Relaxed surfaces of Sr2Fe2O5 (Pbam)

Miller indices refer to the conventional cell with roughly a = 5.5 Å, b = 10.7 Å, c = 3.9 Å. A slab's termination, or an adsorbate's site, needn't be the most stable one. Unless it was free, the lattice is the bulk crystal's, which may come from another functional.

A (241) slab (24 Fe, 60 O and 24 Sr atoms), relaxed in r2SCAN+rVV10 with the first 44 atoms held:
108
Lattice="9.3554 0 0 -2.7447 14.1087 0 0 0 27.4147" pbc="T T F"
O 2.675 7.355 11.598
Sr -0.442 10.985 11.843
Sr 7.261 7.522 11.896
O 4.327 11.309 11.949
O 5.589 14.073 12.008
Sr 3.747 0.289 12.114
Sr 5.4 3.752 12.06
O 0.631 3.919 12.358
O 4.955 8.453 12.601
Fe 2.331 3.118 12.818
O 3.165 4.928 12.843
O 0.277 8.693 12.798
Fe 5.652 10.186 12.802
O 1.793 11.983 12.843
O 6.053 1.164 12.888
Fe 3.999 6.738 12.867
Fe -2.066 13.779 12.883
O 1.376 1.403 13.084
O 5.7 5.937 13.327
Sr 0.93 6.105 13.625
Sr 2.583 9.567 13.572
O 7.352 9.892 13.678
O -0.742 12.656 13.737
Sr 8.425 2.334 13.79
Sr 4.028 12.981 13.843
O 3.656 2.502 14.088
O 7.98 7.036 14.33
Fe 5.356 1.701 14.547
O 3.302 7.275 14.527
Fe -0.679 8.768 14.531
O 6.19 3.511 14.572
Fe 7.024 5.321 14.597
O 4.818 10.565 14.572
Fe 0.959 12.362 14.613
O 6.334 13.855 14.617
O 1.656 14.095 14.814
O -0.631 4.52 15.056
Sr 5.608 8.15 15.301
Sr 3.956 4.687 15.354
O 1.022 8.475 15.407
Sr 2.095 0.917 15.519
O 2.283 11.238 15.466
Sr 7.053 11.563 15.572
O 6.681 1.085 15.817
O 6.756 5.18 7.72
Sr 7.257 2.963 8.584
Sr -1.103 6.685 8.693
O 6.501 8.432 8.919
O 2.683 0.762 9.008
Fe 5.487 5.352 9.005
O -1.344 11.619 9.004
O 4.809 3.583 9.128
O 4.053 6.405 9.318
O 0.082 4.047 9.403
Fe -1.817 9.822 9.415
O 8.049 0.758 9.459
Fe 3.964 2.01 9.547
Fe -0.233 13.062 9.469
O -0.332 8.851 9.977
Sr 4.293 8.602 10.09
Sr 5.908 12.55 10.133
O 1.367 12.516 10.214
O 5.356 1.15 10.331
Sr 0.728 1.752 10.394
Sr 2.31 5.156 10.356
O 6.877 5.403 10.514
O 2.121 9.808 10.908
Fe -0.718 4.549 11.013
Fe 7.063 1.069 11.075
O 3.051 2.665 11.121
O 0.094 6.374 11.092
Fe 1.009 8.198 11.13
O 6.636 10.24 11.073
O -1.255 13.397 11.11
Fe 2.583 11.542 11.184
O 7.659 2.87 11.331
O 1.696 5.569 16.084
Fe 4.027 11.006 16.231
Fe 8.347 0.242 16.284
O -0.094 2.065 16.323
O 6.305 5.774 16.294
Fe 2.293 7.37 16.34
O -1.489 9.151 16.305
O -0.025 12.307 16.342
Fe 0.718 3.89 16.402
O 4.489 12.739 16.507
O 2.479 3.036 16.9
Sr -0.728 6.687 17.021
Sr 7.045 3.283 17.059
O 4 7.29 17.084
O 5.244 10.032 17.201
Sr 0.703 9.998 17.282
Sr 2.318 13.946 17.325
O -2.413 13.696 17.438
Fe 5.391 6.429 17.868
Fe 6.844 9.485 17.946
O -0.082 4.392 18.011
O 1.307 7.682 17.955
Fe -0.927 12.726 18
O 5.303 2.034 18.097
O 4.547 4.856 18.287
Fe 3.868 3.087 18.409
O 6.672 7.677 18.407
O -1.401 10.929 18.411
O 2.854 0.007 18.495
Sr 1.103 1.754 18.722
Sr 2.099 5.476 18.831
O 2.599 3.259 19.695

A (010) slab (8 Fe, 20 O and 8 Sr atoms), relaxed in r2SCAN+rVV10:
36
Lattice="5.5608 0 0 0 7.5234 0 0 0 26.3117" pbc="T T F"
O 5.295 5.643 7.98
O 1.687 0.078 8.725
O 1.687 3.684 8.725
Fe 1.271 5.643 8.941
Fe 1.544 1.881 9.154
Sr 4.299 3.852 9.159
Sr 4.299 7.433 9.159
O 2.983 1.881 10.349
O 2.981 5.643 10.282
O 0.133 1.881 10.393
O 0.243 5.643 10.634
Sr 1.552 3.791 11.725
Sr 1.552 7.495 11.725
Fe 4.192 1.881 11.768
Fe 4.189 5.643 11.75
O 4.516 0.023 12.071
O 4.516 3.739 12.071
O 2.76 1.881 13.154
O 2.801 5.643 13.158
O 1.044 3.784 14.241
O 1.044 7.501 14.241
Fe 1.369 5.643 14.544
Sr 4.009 0.029 14.587
Fe 1.371 1.881 14.562
Sr 4.009 3.733 14.587
O 5.318 1.881 15.678
O 5.428 5.643 15.919
O 2.58 1.881 16.03
O 2.578 5.643 15.963
Sr 1.262 0.09 17.152
Sr 1.262 3.672 17.152
Fe 4.016 5.643 17.157
Fe 4.29 1.881 17.37
O 3.874 3.84 17.587
O 3.874 7.445 17.587
O 0.266 1.881 18.332

A (111) slab (32 Fe, 80 O and 32 Sr atoms), relaxed in r2SCAN+rVV10 with the first 56 atoms held:
144
Lattice="12.2469 0 0 -5.0499 12.4415 0 0 0 28.2556" pbc="T T F"
O 1.074 4.48 11.841
O 7.197 4.48 11.841
O -1.451 10.701 11.841
O 4.672 10.701 11.841
O 7.009 1.729 12.114
O 4.484 7.95 12.114
Fe -0.825 4.964 12.208
Fe -3.349 11.185 12.208
Sr 0.373 1.972 12.298
Sr -2.152 8.193 12.298
O 3.747 5.359 12.508
O 1.222 11.58 12.508
O 2.823 2.516 12.711
O 0.298 8.737 12.711
O 9.661 5.686 12.756
O 7.136 11.907 12.756
Fe 7.821 5.988 12.985
Fe 5.296 12.208 12.985
Sr 9.001 2.989 13.07
Sr 6.476 9.21 13.07
Sr 5.393 3.697 13.607
Sr 2.868 9.917 13.607
Fe 6.573 0.698 13.692
Fe 4.048 6.919 13.692
O 4.733 0.999 13.921
O 2.208 7.22 13.921
O -0.676 4.17 13.966
O -3.201 10.39 13.966
O 10.647 1.326 14.169
O 8.122 7.547 14.169
Sr 1.775 4.713 14.379
Sr -0.75 10.934 14.379
Fe 2.972 1.722 14.469
Fe 0.447 7.942 14.469
O 7.385 4.956 14.564
O 4.86 11.177 14.564
O 1.074 2.205 14.837
O 7.197 2.205 14.837
O -1.451 8.426 14.837
O 4.672 8.426 14.837
O 4.484 5.675 15.11
O 1.959 11.896 15.11
Fe -0.825 2.689 15.204
Fe -3.349 8.91 15.204
Sr -2.152 5.918 15.294
Sr -4.677 12.139 15.294
O 3.747 3.084 15.504
O 1.222 9.305 15.504
O 2.823 0.241 15.707
O 0.298 6.462 15.707
O 9.661 3.411 15.752
O 7.136 9.632 15.752
Fe 7.821 3.713 15.981
Fe 5.296 9.934 15.981
Sr 9.001 0.714 16.066
Sr 6.476 6.935 16.066
O 4.306 5.639 7.469
O 1.781 11.86 7.469
Fe 6.04 5.952 8.025
Fe 3.515 12.172 8.025
Fe 5.507 0.218 8.512
Sr 4.319 3.279 8.528
Fe 2.982 6.439 8.512
Sr 1.794 9.5 8.528
O -1.341 5.801 8.568
O -3.866 12.022 8.568
O 3.64 0.692 8.656
O 1.115 6.913 8.656
O 9.462 1.136 8.786
O 6.937 7.356 8.786
O 6.611 4.477 9.088
O 4.086 10.698 9.088
Fe 1.787 1.004 9.35
O 6.253 1.656 9.419
Sr 0.491 4.345 9.378
Fe -0.738 7.225 9.35
O 3.729 7.876 9.419
Sr -2.034 10.566 9.378
O -0.042 1.674 9.712
O -2.567 7.895 9.712
O 2.31 2.679 9.767
O 2.953 5.157 9.85
O -0.215 8.899 9.767
Sr 8.888 5.395 9.886
O 0.428 11.378 9.85
Sr 6.363 11.616 9.886
Fe 10.403 2.034 10.037
Fe 7.878 8.254 10.037
Fe 6.568 3.092 10.622
Fe 4.043 9.313 10.622
Sr 5.307 6.095 10.775
Sr 2.782 12.315 10.775
O 10.569 3.709 10.932
O 8.044 9.93 10.932
O 4.773 3.351 11.003
O 2.248 9.572 11.003
O 1.949 0.233 11.075
O -0.576 6.453 11.075
Sr 4.349 0.855 11.404
Fe 2.943 3.927 11.417
Sr 1.824 7.076 11.404
Fe 0.418 10.148 11.417
O 10.006 1.013 11.567
O 7.481 7.234 11.567
Sr 5.289 1.412 16.622
Sr 2.764 7.633 16.622
Fe 4.089 4.628 16.673
Fe 1.564 10.849 16.673
O 11.459 1.732 16.865
O 2.303 5.083 16.934
O 8.934 7.953 16.865
O -0.221 11.304 16.934
O 7.885 5.166 17.301
O 5.36 11.387 17.301
Sr 1.942 2.408 17.504
Fe 0.371 5.602 17.516
Sr -0.583 8.629 17.504
Fe -2.154 11.823 17.516
O 7.703 2.538 17.589
O 5.178 8.758 17.589
O -1.678 5.961 17.908
O -4.203 12.182 17.908
O 4.381 3.385 18.046
O 4.885 5.967 17.975
O 1.856 9.606 18.046
O 2.359 12.188 17.975
Fe 11.336 0.35 18.122
Fe 8.811 6.571 18.122
Sr 10.344 3.478 18.256
Sr 7.819 9.699 18.256
O 3.595 0.762 18.487
O 0.41 4.035 18.529
O 1.07 6.983 18.487
O -2.115 10.255 18.53
Fe 8.003 1.226 18.952
Sr 6.345 3.975 19.04
Fe 5.478 7.447 18.952
Sr 3.821 10.196 19.04
O 9.901 1.073 19.13
O 7.376 7.294 19.131
Sr 2.761 5.722 19.416
Sr 0.236 11.942 19.416
O 6.614 1.571 20.043
O 4.089 7.791 20.043

A (001) slab (16 Fe, 40 O and 16 Sr atoms), relaxed in r2SCAN+rVV10 with the first 36 atoms held:
72
Lattice="5.5608 0 0 0 10.9117 0 0 0 28.5659" pbc="T T F"
O 0 0 11.462
Fe 4.158 1.415 11.462
O 2.55 2.573 11.462
O 5.33 2.883 11.462
Fe 1.377 4.041 11.462
O 2.78 5.456 11.462
Fe 4.184 6.871 11.462
O 0.23 8.029 11.462
O 3.011 8.339 11.462
Fe 1.403 9.496 11.462
O 3.841 1.087 13.343
Sr 1.215 1.406 13.343
Sr 3.995 4.05 13.343
O 1.061 4.368 13.343
O 4.5 6.543 13.343
Sr 1.565 6.862 13.343
Sr 4.346 9.506 13.343
O 1.72 9.824 13.343
O 0 0 15.223
Fe 4.158 1.415 15.223
O 2.55 2.573 15.223
O 5.33 2.883 15.223
Fe 1.377 4.041 15.223
O 2.78 5.456 15.223
Fe 4.184 6.871 15.223
O 0.23 8.029 15.223
O 3.011 8.339 15.223
Fe 1.403 9.496 15.223
O 3.841 1.087 17.104
Sr 1.215 1.406 17.104
Sr 3.995 4.05 17.104
O 1.061 4.368 17.104
O 4.5 6.543 17.104
Sr 1.565 6.862 17.104
Sr 4.346 9.506 17.104
O 1.72 9.824 17.104
O 0.001 0 7.551
O 2.78 5.456 7.551
Fe 4.427 1.525 7.725
O 2.809 2.497 7.667
O 0.029 2.959 7.666
Fe 1.646 3.93 7.725
Fe 3.915 6.981 7.725
O 5.532 7.953 7.667
O 2.752 8.414 7.666
Fe 1.135 9.386 7.725
Sr 1.333 1.373 9.511
Sr 4.114 4.083 9.51
Sr 1.448 6.829 9.511
Sr 4.228 9.538 9.51
O 3.975 1.121 9.565
O 1.194 4.335 9.565
O 4.367 6.576 9.565
O 1.586 9.791 9.565
O 0 0 19.015
Fe 4.157 1.428 19.014
O 2.522 2.537 18.982
O 5.303 2.919 18.982
Fe 1.377 4.028 19.014
O 2.78 5.456 19.015
Fe 4.184 6.884 19.014
O 0.258 7.993 18.982
O 3.038 8.374 18.982
Fe 1.404 9.484 19.014
Sr 1.318 1.336 20.791
Sr 4.098 4.12 20.791
Sr 1.463 6.792 20.791
Sr 4.243 9.575 20.791
O 3.915 1.183 20.913
O 1.135 4.273 20.913
O 4.426 6.639 20.913
O 1.645 9.729 20.913

A (241) slab (24 Fe, 60 O and 24 Sr atoms), relaxed in r2SCAN+rVV10:
108
Lattice="9.3554 0 0 -2.7447 14.1087 0 0 0 25.9404" pbc="T T F"
Sr 4.294 9.125 7.965
Sr 0.719 1.558 8.134
O 1.819 9.981 8.091
O 7.697 2.127 8.152
O 2.898 13.412 8.323
O 0.142 6.71 8.367
Fe -0.471 4.953 8.478
O 7.143 5.181 8.604
O 6.572 9.789 8.618
O 3.173 2.519 8.698
Fe 1.201 8.23 8.686
Fe 6.94 0.612 8.762
Fe 2.568 11.647 8.766
O -1.091 13.481 8.78
O 2.838 7.501 9.113
Sr -0.695 11.049 9.299
Sr 5.421 3.699 9.48
Sr 7.257 7.499 9.492
O 4.142 10.979 9.495
O 0.545 3.906 9.589
O 5.636 13.924 9.581
Sr 3.722 0.314 9.692
Fe 2.378 3.177 10.203
O 5.009 8.375 10.272
O 0.338 8.742 10.27
Fe 5.728 10.129 10.311
O 1.583 11.856 10.346
O 6.089 1.293 10.363
Fe 3.982 6.663 10.425
Fe -2.034 13.76 10.415
O 3.083 4.936 10.501
O 1.307 1.495 10.618
O 5.645 5.869 10.918
Sr 0.955 6.094 11.195
Sr 2.609 9.558 11.191
O 7.412 9.935 11.235
Sr 8.409 2.345 11.264
O -0.79 12.655 11.367
Sr 4.039 12.934 11.382
O 3.672 2.48 11.596
O -1.361 7.038 11.816
O 3.233 7.264 12.048
Fe -0.672 8.781 12.049
Fe 5.357 1.719 12.069
O 6.235 3.484 12.111
Fe 7.037 5.289 12.115
O 4.857 10.613 12.101
Fe 0.919 12.347 12.146
O 6.273 13.895 12.156
O 1.706 14.054 12.258
O -0.56 4.513 12.509
Sr 5.616 8.118 12.823
Sr 3.966 4.632 12.909
Sr 2.084 0.972 13.031
O 0.999 8.461 12.959
O 2.306 11.252 12.981
Sr 7.045 11.595 13.118
O 6.61 1.091 13.431
O 1.599 5.659 13.682
Fe 8.368 0.315 13.825
O -0.185 2.12 13.83
O 6.387 5.818 13.785
Fe 2.386 7.366 13.795
O -1.552 9.1 13.839
Fe 0.693 3.886 13.871
Fe 3.977 10.932 13.891
O 0.072 12.449 13.893
O 4.666 12.675 14.124
O 2.378 3.125 14.344
Sr -0.734 6.779 14.559
O 4.095 7.058 14.573
Sr 6.996 3.26 14.676
O 5.249 9.778 14.705
Sr 0.697 10.155 14.749
Sr 2.351 13.619 14.745
O -2.339 13.844 15.022
O 4.743 4.109 15.322
O 2.968 0.668 15.44
Fe 5.339 5.953 15.525
Fe -0.677 13.05 15.515
O -0.039 4.311 15.577
O 1.722 7.857 15.595
Fe 6.933 9.584 15.63
Fe 3.673 2.427 15.737
O 2.967 10.971 15.671
O -1.703 11.338 15.668
Sr 2.328 5.29 16.249
O 5.505 1.698 16.351
O 7.024 5.789 16.359
O -0.837 8.734 16.446
Sr 5.404 12.214 16.449
Sr 0.629 1.906 16.46
Sr 4 8.664 16.641
O 0.467 12.212 16.827
O 2.877 3.085 17.243
Fe -0.89 4.992 17.179
O 4.396 6.232 17.16
Fe 0.738 8.066 17.175
O 8.263 0.424 17.337
O 6.089 9.924 17.323
Fe 2.105 11.483 17.254
Fe 6.521 0.651 17.462
O 0.408 6.301 17.618
O 3.163 13.003 17.573
O 7.708 3.477 17.789
Sr 5.332 4.046 17.806
O 1.487 9.732 17.85
Sr -0.989 10.588 17.975

A (041) slab (24 Fe, 60 O and 24 Sr atoms), relaxed in r2SCAN+rVV10:
108
Lattice="5.5608 0 0 0 18.5868 0 0 0 28.567" pbc="T T F"
Fe 1.165 4.079 7.897
Fe 1.615 13.373 7.897
O 0.839 5.781 8.31
O 1.941 15.074 8.31
O 5.405 3.004 8.449
O 2.937 12.297 8.449
O 2.638 3.48 8.698
O 0.143 12.773 8.698
Sr 1.065 0.629 8.818
Sr 3.956 5.589 8.84
Sr 1.715 9.923 8.818
Sr 4.385 14.883 8.84
O 2.774 7.706 8.874
O 0.007 17 8.874
O 3.403 0.81 9.295
O 4.938 10.103 9.295
Fe 4.085 2.417 9.693
Fe 4.256 11.711 9.693
Fe 1.405 6.934 9.892
Fe 1.376 16.227 9.892
O 5.332 6.208 10.783
O 3.009 15.502 10.783
O 0.078 1.508 10.888
O 1.145 8.534 10.881
Sr 4.085 8.512 10.942
O 2.702 10.802 10.888
O 1.636 17.827 10.881
Sr 4.256 17.805 10.942
Sr 1.217 3.796 11.035
Sr 1.563 13.09 11.035
O 3.892 3.653 11.147
O 2.523 5.948 11.066
O 4.449 12.946 11.147
O 0.257 15.241 11.066
Fe 4.161 5.387 12.013
Fe 4.18 14.68 12.013
Fe 1.378 0.676 12.128
Fe 1.402 9.969 12.128
O 1.703 2.404 12.968
O 1.077 11.697 12.968
O 2.996 0.025 13.057
Sr 1.24 6.917 13.126
O 5.345 9.319 13.057
Sr 1.54 16.21 13.126
Sr 4.332 2.206 13.194
O 5.556 4.567 13.18
Sr 4.01 11.499 13.194
O 2.785 13.861 13.18
O 2.57 9.149 13.335
O 0.211 18.442 13.335
O 3.842 6.73 13.367
O 4.499 16.024 13.367
Fe 4.17 8.442 14.216
Fe 4.171 17.735 14.216
Fe 1.39 3.739 14.351
Fe 1.39 13.032 14.351
O 2.991 3.032 15.232
O 1.719 5.451 15.2
O 5.35 12.325 15.232
O 1.062 14.744 15.2
Sr 1.551 0.682 15.373
Sr 4.321 5.264 15.441
O 0.004 7.613 15.387
Sr 1.229 9.975 15.373
Sr 4.021 14.557 15.441
O 2.776 16.907 15.387
O 0.216 2.862 15.51
O 2.564 12.156 15.51
O 4.483 0.484 15.599
O 3.858 9.777 15.599
Fe 4.159 2.212 16.439
Fe 4.182 11.505 16.439
Fe 1.399 6.794 16.554
Fe 1.381 16.088 16.554
O 1.668 8.528 17.42
O 1.112 17.822 17.42
O 3.037 6.233 17.501
Sr 4.344 8.385 17.532
O 5.304 15.526 17.501
Sr 3.997 17.678 17.532
Sr 1.476 3.669 17.625
Sr 1.305 12.962 17.625
O 2.859 1.379 17.679
O 4.416 3.647 17.686
O 5.482 10.672 17.679
O 3.925 12.94 17.686
O 0.229 5.973 17.784
O 2.552 15.266 17.784
Fe 4.156 5.247 18.675
Fe 4.185 14.541 18.675
Fe 1.305 0.47 18.874
Fe 1.476 9.764 18.874
O 0.623 2.078 19.272
O 2.158 11.371 19.272
Sr 3.846 2.258 19.749
O 2.787 4.475 19.693
Sr 1.604 6.592 19.727
Sr 4.495 11.552 19.749
O 5.554 13.768 19.693
Sr 1.176 15.885 19.727
O 2.923 8.701 19.869
O 5.418 17.995 19.869
O 0.156 9.177 20.118
O 2.624 18.471 20.118
O 4.722 6.4 20.257
O 3.619 15.694 20.257
Fe 4.396 8.101 20.67
Fe 3.945 17.395 20.67

A (061) slab (32 Fe, 80 O and 32 Sr atoms), relaxed in r2SCAN+rVV10:
144
Lattice="5.5608 0 0 0 25.0694 0 0 0 28.2194" pbc="T T F"
O 2.914 8.437 7.681
O 5.427 20.972 7.682
Sr 1.869 6.302 8.04
Sr 0.911 18.837 8.04
Fe 1.302 0.351 8.186
O 1.062 2.121 8.184
Fe 1.478 12.886 8.186
O 1.718 14.655 8.184
O 3.01 4.148 8.523
O 5.331 16.683 8.523
Sr 4.091 1.942 8.801
Sr 4.25 14.477 8.801
Fe 4.163 8.253 8.957
O 2.908 12.174 8.979
Fe 4.178 20.787 8.957
O 5.434 24.708 8.979
O 0.108 12.288 9.153
O 2.673 24.823 9.153
O 0.206 7.42 9.267
O 2.574 19.955 9.268
Sr 1.487 9.648 9.528
Sr 1.293 22.183 9.528
Fe 1.545 3.458 9.57
Fe 1.235 15.993 9.57
O 4.564 9.807 9.938
O 3.778 22.342 9.938
O 2.968 7.313 10.139
O 5.373 19.847 10.139
O 1.132 5.137 10.264
Fe 4.078 11.545 10.312
O 1.648 17.671 10.264
Fe 4.263 24.08 10.312
Sr 4.12 5.111 10.55
O 5.454 2.778 10.634
O 2.887 15.312 10.634
Sr 4.221 17.646 10.55
O 2.651 2.698 10.903
O 0.129 15.232 10.903
Fe 1.324 6.848 11.173
Fe 1.457 19.383 11.173
Sr 1.321 0.594 11.339
Sr 1.459 13.129 11.339
O 3.874 0.398 11.545
O 2.635 10.881 11.528
O 4.468 12.933 11.545
O 0.145 23.415 11.528
O 1.116 8.661 11.833
O 1.665 21.196 11.833
Fe 4.239 2.252 11.994
Fe 4.102 14.787 11.994
Sr 4.002 8.52 12.143
Sr 4.34 21.054 12.144
O 5.354 6.34 12.358
O 2.987 18.875 12.358
O 2.526 6.172 12.61
O 0.255 18.707 12.61
Sr 1.258 3.997 12.813
Sr 1.522 16.532 12.813
Fe 1.381 10.224 12.909
Fe 1.399 22.759 12.91
O 3.88 3.831 13.056
O 4.461 16.365 13.056
O 0.055 1.688 13.291
O 2.725 14.222 13.291
O 1.045 12.036 13.503
O 1.735 24.571 13.503
Fe 4.132 5.691 13.618
Fe 4.21 18.226 13.618
Sr 3.991 11.914 13.817
Sr 4.35 24.449 13.817
O 5.375 9.682 14.005
O 2.966 22.217 14.006
O 2.595 9.626 14.214
O 0.186 22.161 14.214
Sr 1.211 7.394 14.402
Sr 1.57 19.928 14.402
Fe 1.429 1.082 14.601
Fe 1.351 13.617 14.601
O 3.826 7.272 14.717
O 4.516 19.806 14.717
O 5.505 5.086 14.929
O 2.836 17.62 14.929
O 1.681 2.942 15.163
O 1.1 15.477 15.163
Fe 4.161 9.084 15.31
Fe 4.18 21.618 15.31
Sr 4.302 2.776 15.406
Sr 4.039 15.311 15.406
O 3.035 0.601 15.609
O 5.306 13.136 15.609
O 0.207 0.433 15.862
O 2.574 12.968 15.862
Sr 1.221 10.788 16.076
Sr 1.559 23.323 16.076
Fe 1.322 4.521 16.225
Fe 1.459 17.056 16.225
O 3.896 10.646 16.386
O 4.445 23.181 16.387
O 1.687 6.375 16.675
O 5.416 8.427 16.691
O 1.093 18.91 16.675
O 2.925 20.962 16.692
Sr 4.24 6.179 16.88
Sr 4.101 18.714 16.88
Fe 4.104 12.46 17.047
Fe 4.237 24.995 17.046
O 2.91 4.076 17.317
O 5.432 16.61 17.317
O 0.107 3.996 17.586
O 2.674 16.531 17.586
Sr 1.441 1.662 17.67
Sr 1.339 14.197 17.669
Fe 1.298 7.763 17.907
Fe 1.483 20.297 17.908
O 4.429 1.637 17.955
O 3.913 14.171 17.955
O 0.188 11.995 18.08
O 2.593 24.53 18.081
O 1.783 9.5 18.281
O 0.997 22.035 18.281
Fe 4.016 3.315 18.649
Fe 4.325 15.85 18.649
Sr 4.267 9.66 18.691
Sr 4.074 22.195 18.691
O 2.987 11.888 18.952
O 5.355 24.423 18.953
O 2.888 7.02 19.067
O 5.453 19.555 19.066
O 0.127 7.135 19.24
O 2.653 19.669 19.241
Fe 1.383 11.055 19.262
Fe 1.398 23.59 19.263
Sr 1.47 4.831 19.418
Sr 1.31 17.365 19.419
O 2.551 2.625 19.696
O 0.23 15.16 19.696
O 4.498 4.653 20.035
Fe 4.259 6.422 20.033
O 3.843 17.187 20.035
Fe 4.083 18.957 20.034
Sr 3.692 0.471 20.179
Sr 4.65 13.006 20.179
O 0.134 10.871 20.538
O 2.647 23.405 20.538

A (211) slab (40 Fe, 100 O and 40 Sr atoms, net moment 2.1 μB), relaxed in r2SCAN+rVV10:
180
Lattice="9.3554 0 0 3.3053 22.2768 0 0 0 29.1311" pbc="T T F"
O 10.648 18.464 7.983
Fe 11.974 19.725 8.197
O 4.372 20.213 8.444
Sr 8.782 20.069 8.733
O 11.045 21.018 9.207
Fe 10.266 17.22 9.339
Sr 0.389 0.483 9.544
O 9.18 15.807 9.748
O 8.501 22.178 9.69
O 2.727 1.426 9.86
O 7.481 1.643 9.896
Fe 3.919 5.625 9.883
O 9.234 12.568 9.852
Sr 5.088 2.508 10.014
O 5.627 5.038 9.956
Fe 5.255 19.643 9.963
Sr 11.055 14.141 10.069
Fe 8.461 8.392 10.162
O 11.797 16.567 10.154
O 0.533 2.986 10.318
O 2.797 4.295 10.445
Sr 9.934 5.437 10.396
O 7.772 6.762 10.364
Sr 6.882 16.602 10.363
Fe 6.835 0.049 10.461
O 3.159 7.154 10.504
O 6.639 14.255 10.476
O 7.065 19.626 10.483
O 4.742 17.996 10.619
O 9.495 18.496 10.555
O 10.162 8.52 10.69
Fe 8.2 13.515 10.919
Fe 2.078 2.629 11.037
Sr 5.23 8.334 11.065
Sr 11.659 19.458 11.18
O 7.542 9.437 11.311
O 4.531 20.81 11.277
Fe 6.711 5.329 11.492
Fe 3.724 16.581 11.532
Sr 9.773 10.939 11.632
Sr 6.825 22.082 11.563
O 2.61 12.251 11.682
O 11.398 21.793 11.843
O 5.824 0.938 12.042
Fe 2.095 7.881 12.02
O 5.048 10.482 11.971
Fe 8.359 19.12 11.986
O 7.49 12.244 12.124
Sr 5.049 13.31 12.119
O 1.134 1.29 12.153
Sr 8.143 2.368 12.197
O 9.583 13.968 12.185
O 8.424 4.888 12.294
O 2.778 14.977 12.333
O 3.393 2.616 12.388
O 5.877 3.788 12.44
O 5.347 15.972 12.36
Sr 9.96 16.407 12.496
O 1.364 6.259 12.624
O 7.651 17.476 12.573
O 6.029 6.627 12.719
Fe 6.719 10.673 12.683
Fe 3.74 21.945 12.73
Sr 3.66 5.115 12.784
O 3.02 17.775 12.83
Fe 1.982 13.338 13.015
O 3.713 7.986 13.094
Sr 5.319 18.901 13.067
O 10.043 19.224 13.134
Fe 5.107 2.155 13.229
Sr 8.336 7.703 13.152
O 7.528 20.298 13.287
O 10.574 9.094 13.385
Fe 6.705 16.049 13.705
Fe 9.777 4.907 13.756
Sr 3.444 10.476 13.798
Sr 9.793 21.621 13.927
O 8.046 10.072 13.967
O 10.347 11.941 14.048
O 5.02 21.238 13.954
O 8.805 0.452 14.244
O 4.125 0.802 14.24
O 5.811 11.643 14.215
Fe 5.096 7.491 14.351
Sr 8.1 13.105 14.397
Fe 11.417 18.624 14.361
Sr 1.837 1.972 14.504
O 8.957 3.329 14.547
O 3.367 13.265 14.463
O 8.423 15.614 14.464
O 5.888 14.459 14.584
Sr 3.653 15.817 14.627
O 6.422 2.174 14.667
O 2.122 4.524 14.668
Sr 6.745 4.684 14.734
Fe 9.749 10.297 14.78
Fe 6.733 21.442 14.77
O 9.034 6.146 14.916
O 10.72 16.986 14.891
O 6.04 17.336 14.887
O 4.498 5.848 15.083
O 6.798 7.716 15.164
Sr 8.357 18.444 15.204
O 3.775 18.827 15.177
Sr 2.045 7.312 15.333
Fe 8.14 1.739 15.426
Fe 5.068 12.882 15.375
O 4.271 8.694 15.746
O 10.622 19.767 15.844
Fe 9.738 15.633 15.902
O 1.777 9.802 16.037
Sr 6.509 10.085 15.979
O 8.107 20.841 15.997
Fe 3.507 4.451 16.116
Sr 3.476 21.164 16.065
O 2.469 0.013 16.301
Sr 11.185 12.674 16.347
Fe 8.126 7.115 16.448
O 8.816 11.161 16.412
Fe 5.055 18.12 16.401
O 4.126 11.53 16.507
O 7.194 0.312 16.559
Sr 4.885 1.381 16.635
O 8.968 14 16.691
O 11.452 15.172 16.743
O 9.498 1.816 16.772
O 2.712 2.811 16.798
O 6.421 12.901 16.838
O 5.262 3.821 16.946
Sr 6.702 15.42 16.934
Sr 9.796 4.479 17.012
O 7.355 5.544 17.007
O 4.355 16.498 16.978
Fe 3.395 9.907 17.111
O 9.021 16.85 17.089
Fe 9.791 20.945 17.145
O 9.797 7.307 17.16
O 6.752 18.272 17.288
O 2.88 5.537 17.449
Sr 5.072 6.849 17.499
Fe 1.766 1.207 17.599
Fe 8.134 12.46 17.639
Sr 11.325 17.984 17.568
O 7.303 8.352 17.82
O 4.263 19.255 17.854
Sr 6.491 20.608 17.951
Sr 9.615 9.455 18.066
Fe 3.411 15.16 18.094
Fe 6.645 4.273 18.212
O 4.683 9.268 18.441
O 4.052 22.069 18.513
O 2.33 10.635 18.627
O 11.085 20.439 18.648
O 8.655 21.569 18.576
O 8.206 3.534 18.655
Sr 4.91 12.352 18.735
O 2.692 13.493 18.686
Fe 8.009 17.74 18.67
Sr 7.963 1.186 18.768
O 7.073 11.027 18.767
O 4.957 14.803 18.813
O 3.048 1.221 18.977
Fe 6.384 9.397 18.969
Sr 3.79 3.647 19.062
Sr 9.757 15.28 19.117
Fe 10.926 12.164 19.248
O 9.218 12.75 19.175
O 7.364 16.145 19.235
Fe 3.54 20.422 19.168
O 5.611 5.22 19.279
O 2.762 16.363 19.271
O 5.665 1.982 19.383
O 9.65 17.887 19.442
Sr 5.1 17.306 19.587
Fe 4.579 0.569 19.792
O 7.105 19.047 19.924
Sr 9.369 19.996 20.398
O 4.423 19.853 20.687
Fe 6.176 20.341 20.934
O 7.503 21.601 21.148
